Relaxed crystal structures

ZrPtGe (Pnma), relaxed in r2SCAN+rVV10:
{"group": "Pnma", "cell": {"a": 6.671, "b": 3.975, "c": 7.68}, "sites": [["Zr", "4c", 0.0273, 0.25, 0.1829], ["Pt", "4c", 0.1441, 0.25, 0.564], ["Ge", "4c", 0.7543, 0.25, 0.6211]]}

HfPtGe (Pnma), relaxed in r2SCAN+rVV10:
{"group": "Pnma", "cell": {"a": 6.607, "b": 3.95, "c": 7.644}, "sites": [["Hf", "4c", 0.0289, 0.25, 0.1828], ["Pt", "4c", 0.1438, 0.25, 0.5648], ["Ge", "4c", 0.7507, 0.25, 0.6214]]}

PtGeTe (Pmn21), relaxed in r2SCAN+rVV10:
{"group": "Pmn2_1", "cell": {"a": 3.95, "b": 5.168, "c": 6.277}, "sites": [["Pt", "2a", 0, 0.774, 0.003], ["Ge", "2a", 0, 0.9698, 0.3652], ["Te", "2a", 0, 0.5507, 0.6203]]}

Pt3Ga3Ge4 (Im-3m), no spin, relaxed in r2SCAN+rVV10:
{"group": "Im-3m", "cell": {"a": 8.785}, "sites": [["Pt", "12e", 0.335, 0, 0], ["Ga", "12d", 0.25, 0, 0.5], ["Ge", "16f", 0.1692, 0.1692, 0.1692]]}

ThPtGe (P63/mmc), no spin, relaxed in r2SCAN+rVV10:
{"group": "P6_3/mmc", "cell": {"a": 4.353, "c": 7.904}, "sites": [["Th", "2a", 0, 0, 0], ["Pt", "2c", "1/3", "2/3", 0.25], ["Ge", "2d", "1/3", "2/3", 0.75]]}

PtGeTe (P21), no spin, relaxed in r2SCAN+rVV10:
{"group": "P2_1", "cell": {"a": 6.364, "b": 6.262, "c": 9.698, "beta": 103.56}, "sites": [["Pt", "2a", 0.2664, 0.0142, 0.9886], ["Pt", "2a", 0.8384, 0.014, 0.3193], ["Pt", "2a", 0.3796, 0.5128, 0.3384], ["Ge", "2a", 0.6442, 0.8818, 0.0819], ["Ge", "2a", 0.5273, 0.8754, 0.4117], ["Ge", "2a", 0.6993, 0.3825, 0.2517], ["Te", "2a", 0.1633, 0.6273, 0.0754], ["Te", "2a", 0.0115, 0.6315, 0.408], ["Te", "2a", 0.2232, 0.1268, 0.2545]]}

Mg2PtGe (P63/mmc), relaxed in r2SCAN+rVV10:
{"group": "P6_3/mmc", "cell": {"a": 4.393, "c": 8.491}, "sites": [["Mg", "4f", "1/3", "2/3", 0.5893], ["Pt", "2b", 0, 0, 0.25], ["Ge", "2c", "1/3", "2/3", 0.25]]}
